Relaxed structures: I-42d CuAlTe2(110) on R-3m GeSb2Te4(0001)

3 cells of CuAlTe2(110) on 10 of GeSb2Te4(0001), with [1-11] along [10-10]; the film is strained by +2.4% and +0.5% in the plane and −1.0% along its normal. The learned potential PET-MAD placed the film on the substrate, for up to three pairs of terminations. DFT then relaxed up to 6 Å on each side of the interface, with the rest of the substrate held and the rest of the film rigid, and the same atoms of each slab alone.

The interface (27 Al, 27 Cu, 20 Ge, 40 Sb and 134 Te atoms), relaxed in r2SCAN+rVV10:
248
Lattice="0 7.3783 0 -21.2992 0 0 0 0 60.48" pbc="T T F"
Te -17.037 2.46 7.85
Te -12.778 2.46 7.85
Te -8.518 2.46 7.85
Te -4.258 2.46 7.85
Te 0.002 2.46 7.85
Te -19.167 6.149 7.85
Te -14.908 6.149 7.85
Te -10.648 6.149 7.85
Te -6.388 6.149 7.85
Te -2.128 6.149 7.85
Sb -19.164 1.232 9.549
Sb -14.904 1.232 9.549
Sb -10.644 1.232 9.549
Sb -6.384 1.232 9.549
Sb -2.124 1.232 9.549
Sb -21.294 4.921 9.549
Sb -17.034 4.921 9.549
Sb -12.774 4.921 9.549
Sb -8.514 4.921 9.549
Sb -4.254 4.921 9.549
Te -17.038 0.002 11.559
Te -12.778 0.002 11.559
Te -8.518 0.002 11.559
Te -4.259 0.002 11.559
Te 0.001 0.002 11.559
Te -19.168 3.692 11.559
Te -14.908 3.692 11.559
Te -10.648 3.692 11.559
Te -6.389 3.692 11.559
Te -2.129 3.692 11.559
Ge -17.039 2.459 13.216
Ge -12.78 2.459 13.216
Ge -8.52 2.459 13.216
Ge -4.26 2.459 13.216
Ge 0 2.459 13.216
Ge -19.169 6.149 13.216
Ge -14.909 6.149 13.216
Ge -10.65 6.149 13.216
Ge -6.39 6.149 13.216
Ge -2.13 6.149 13.216
Te -19.169 1.23 14.905
Te -14.909 1.23 14.905
Te -10.65 1.23 14.905
Te -6.39 1.23 14.905
Te -2.13 1.23 14.905
Te -17.039 4.919 14.905
Te -12.78 4.919 14.905
Te -8.52 4.919 14.905
Te -4.26 4.919 14.905
Te 0 4.919 14.905
Sb -17.039 0 16.913
Sb -12.78 0 16.913
Sb -8.52 0 16.913
Sb -4.26 0 16.913
Sb 0 0 16.913
Sb -19.169 3.689 16.913
Sb -14.909 3.689 16.913
Sb -10.65 3.689 16.913
Sb -6.39 3.689 16.913
Sb -2.13 3.689 16.913
Te -17.039 2.459 18.613
Te -12.78 2.459 18.613
Te -8.52 2.459 18.613
Te -4.26 2.459 18.613
Te 0 2.459 18.613
Te -19.169 6.149 18.613
Te -14.909 6.149 18.613
Te -10.65 6.149 18.613
Te -6.39 6.149 18.613
Te -2.13 6.149 18.613
Te -19.169 1.23 21.569
Te -14.909 1.23 21.569
Te -10.65 1.23 21.569
Te -6.39 1.23 21.569
Te -2.13 1.23 21.569
Te -17.039 4.919 21.569
Te -12.78 4.919 21.569
Te -8.52 4.919 21.569
Te -4.26 4.919 21.569
Te 0 4.919 21.569
Sb -17.039 0 23.269
Sb -12.78 0 23.269
Sb -8.52 0 23.269
Sb -4.26 0 23.269
Sb 0 0 23.269
Sb -19.169 3.689 23.269
Sb -14.909 3.689 23.269
Sb -10.65 3.689 23.269
Sb -6.39 3.689 23.269
Sb -2.13 3.689 23.269
Te -17.039 2.459 25.277
Te -12.78 2.459 25.277
Te -8.52 2.459 25.277
Te -4.26 2.459 25.277
Te 0 2.459 25.277
Te -19.169 6.149 25.277
Te -14.909 6.149 25.277
Te -10.65 6.149 25.277
Te -6.39 6.149 25.277
Te -2.13 6.149 25.277
Ge -19.169 1.23 26.966
Ge -14.909 1.23 26.966
Ge -10.65 1.23 26.966
Ge -6.39 1.23 26.966
Ge -2.13 1.23 26.966
Ge -17.039 4.919 26.966
Ge -12.78 4.919 26.966
Ge -8.52 4.919 26.966
Ge -4.26 4.919 26.966
Ge 0 4.919 26.966
Te -10.639 3.711 28.526
Te -17.059 0.046 28.593
Te -12.769 0.021 28.575
Te -14.935 3.693 28.617
Te -6.365 3.673 28.628
Te -8.458 7.311 28.625
Te -4.265 0.012 28.662
Te -19.166 3.75 28.73
Te -2.088 3.652 28.726
Te -0.055 7.357 28.739
Sb -12.757 2.449 30.536
Sb -8.571 2.451 30.524
Sb -6.482 6.103 30.646
Sb -14.901 6.167 30.561
Sb -10.682 6.151 30.596
Sb -0.092 2.559 30.701
Sb -19.111 6.128 30.723
Sb -2.077 6.239 30.677
Sb -16.979 2.491 30.774
Sb -4.328 2.457 30.861
Te -8.613 4.823 32.247
Te -12.818 4.971 32.234
Te -10.665 1.225 32.285
Te -6.588 1.213 32.293
Te -14.75 1.255 32.267
Te -2.121 1.223 32.443
Te -21.273 5.001 32.354
Te -16.923 4.962 32.389
Te -19.045 1.348 32.634
Te -4.38 4.782 32.728
Te -1.424 3.533 35.312
Al -18.277 1.031 35.446
Te -4.978 1.172 35.407
Al -3.986 3.648 35.409
Te -19.28 5.972 35.413
Te -8.559 6.229 35.406
Te -15.71 1.07 35.455
Te -12.082 3.582 35.51
Cu -14.588 3.243 36.034
Cu -0.448 5.713 36.043
Cu -7.417 0.968 36.083
Al -10.908 5.814 36.228
Te -19.346 2.365 37.498
Cu -0.63 2.523 37.532
Te -5.095 4.896 37.491
Cu -7.698 5.046 37.519
Te -1.474 0.054 37.559
Te -8.565 2.582 37.615
Al -18.384 4.827 37.577
Te -15.716 4.92 37.55
Cu -14.96 7.375 37.637
Al -4.125 7.362 37.579
Te -12.337 0.005 37.677
Al -11.21 2.393 37.669
Cu -18.425 1.203 39.63
Cu -4.174 3.702 39.617
Te -1.563 3.659 39.641
Te -15.81 1.215 39.696
Al -7.666 1.232 39.697
Te -5.015 1.247 39.72
Al -14.819 3.664 39.686
Te -19.242 6.125 39.712
Cu -11.242 6.126 39.652
Te -8.636 6.149 39.657
Al -0.606 6.122 39.68
Te -12.148 3.7 39.751
Te -12.145 0.012 41.748
Te -19.245 2.471 41.748
Te -5.046 4.931 41.748
Cu -11.243 2.437 41.783
Te -8.646 2.419 41.827
Al -0.608 2.436 41.793
Cu -18.342 4.897 41.783
Te -15.745 4.878 41.827
Al -7.708 4.896 41.793
Te -1.546 7.337 41.827
Al -14.807 7.355 41.793
Cu -4.143 7.356 41.783
Al -18.357 1.207 43.889
Te -15.694 1.242 43.934
Cu -7.692 1.208 43.895
Te -5.094 1.189 43.856
Te -12.194 3.648 43.856
Cu -14.792 3.668 43.895
Al -4.157 3.666 43.889
Te -1.495 3.702 43.934
Te -19.294 6.108 43.856
Al -11.257 6.126 43.889
Cu -0.592 6.127 43.895
Te -8.595 6.161 43.934
Te -1.496 0.012 45.96
Te -19.295 2.419 46.039
Al -11.258 2.436 46.006
Cu -0.593 2.437 45.995
Te -8.595 2.471 45.96
Al -18.357 4.896 46.006
Te -15.695 4.931 45.96
Cu -7.693 4.897 45.995
Te -5.096 4.878 46.039
Te -12.196 7.337 46.039
Cu -14.792 7.356 45.995
Al -4.158 7.355 46.006
Te -15.734 1.183 48.059
Al -7.745 1.204 48.095
Te -5.082 1.27 48.125
Te -1.534 3.642 48.059
Al -14.845 3.664 48.095
Te -12.182 3.729 48.125
Te -8.634 6.102 48.059
Al -0.646 6.123 48.095
Te -19.282 6.189 48.125
Cu -18.334 1.236 48.182
Cu -4.135 3.695 48.182
Cu -11.235 6.154 48.182
Te -12.103 0.16 50.188
Al -0.535 2.424 50.2
Te -8.678 2.455 50.201
Te -19.202 2.619 50.188
Te -15.777 4.915 50.201
Al -7.634 4.883 50.2
Te -5.003 5.079 50.188
Al -14.734 7.343 50.2
Te -1.578 7.374 50.201
Cu -4.19 0.368 50.385
Cu -11.289 2.827 50.385
Cu -18.389 5.286 50.385
Al -18.184 0.609 51.5
Al -3.985 3.069 51.5
Al -11.085 5.528 51.5
Cu -7.423 0.816 51.666
Cu -14.523 3.275 51.666
Cu -0.323 5.735 51.666
Te -15.736 1.091 52.319
Te -1.536 3.55 52.319
Te -8.636 6.009 52.319
Te -5.116 1.124 52.64
Te -12.216 3.584 52.64
Te -19.316 6.043 52.64

The strained slab of I-42d CuAlTe2(110) alone (27 Al, 27 Cu and 54 Te atoms), relaxed in r2SCAN+rVV10:
108
Lattice="0 7.3783 0 -21.2992 0 0 0 0 30.72" pbc="T T F"
Te -15.619 1.192 6.624
Te -1.421 3.648 6.634
Te -8.523 6.112 6.626
Te -4.987 1.158 6.92
Te -12.084 3.618 6.921
Te -19.185 6.075 6.921
Cu -7.449 0.793 7.573
Cu -14.547 3.252 7.573
Cu -0.348 5.709 7.577
Al -17.891 0.852 7.678
Al -3.702 3.319 7.673
Al -10.794 5.774 7.681
Cu -15.087 0.118 8.878
Cu -0.863 2.574 8.885
Cu -7.985 5.038 8.88
Te -1.504 0.035 9.037
Te -8.606 2.494 9.036
Te -15.705 4.953 9.036
Te -19.424 2.419 9.076
Al -11.264 2.37 9.058
Al -18.363 4.83 9.059
Te -5.231 4.883 9.076
Te -12.33 7.34 9.074
Al -4.162 7.292 9.058
Cu -18.381 1.198 11.103
Te -15.764 1.208 11.125
Cu -4.182 3.66 11.099
Te -1.564 3.666 11.124
Cu -11.284 6.119 11.099
Te -8.666 6.127 11.125
Al -7.694 1.217 11.151
Te -5.032 1.211 11.2
Al -14.794 3.676 11.152
Te -12.131 3.67 11.2
Te -19.231 6.128 11.2
Al -0.595 6.134 11.152
Te -19.248 2.451 13.22
Te -5.049 4.91 13.22
Te -12.149 7.37 13.22
Cu -11.246 2.417 13.255
Te -8.649 2.398 13.299
Al -0.611 2.416 13.266
Cu -18.346 4.877 13.255
Te -15.749 4.858 13.299
Al -7.711 4.875 13.266
Al -14.811 7.335 13.266
Cu -4.146 7.336 13.255
Te -1.549 7.317 13.299
Te -5.098 1.169 15.328
Te -12.197 3.628 15.328
Te -19.297 6.088 15.328
Al -18.36 1.187 15.361
Te -15.698 1.222 15.406
Cu -7.695 1.188 15.367
Cu -14.795 3.648 15.367
Al -4.161 3.646 15.361
Te -1.498 3.682 15.406
Al -11.26 6.106 15.361
Te -8.598 6.141 15.406
Cu -0.596 6.107 15.367
Te -8.599 2.451 17.432
Te -15.698 4.91 17.432
Te -1.499 7.37 17.432
Te -19.299 2.398 17.511
Al -11.261 2.416 17.478
Cu -0.596 2.417 17.467
Al -18.361 4.875 17.478
Cu -7.696 4.877 17.467
Te -5.099 4.858 17.511
Cu -14.796 7.336 17.467
Te -12.199 7.317 17.511
Al -4.161 7.335 17.478
Te -15.737 1.163 19.532
Te -1.538 3.622 19.532
Te -8.637 6.082 19.532
Al -7.749 1.184 19.567
Te -5.085 1.25 19.598
Al -14.848 3.644 19.567
Te -12.185 3.709 19.598
Al -0.649 6.103 19.567
Te -19.285 6.169 19.598
Cu -18.338 1.216 19.655
Cu -4.138 3.675 19.655
Cu -11.238 6.134 19.655
Te -12.106 0.14 21.66
Te -8.681 2.435 21.674
Al -0.538 2.404 21.672
Te -19.206 2.599 21.66
Te -15.781 4.894 21.674
Al -7.638 4.863 21.672
Te -5.006 5.058 21.66
Al -14.737 7.323 21.672
Te -1.581 7.354 21.674
Cu -4.193 0.347 21.858
Cu -11.293 2.807 21.858
Cu -18.392 5.266 21.858
Al -18.188 0.589 22.972
Al -3.988 3.049 22.972
Al -11.088 5.508 22.972
Cu -7.426 0.796 23.139
Cu -14.526 3.255 23.139
Cu -0.327 5.714 23.139
Te -15.739 1.07 23.792
Te -1.539 3.53 23.792
Te -8.639 5.989 23.792
Te -5.12 1.104 24.112
Te -12.219 3.563 24.112
Te -19.319 6.023 24.112
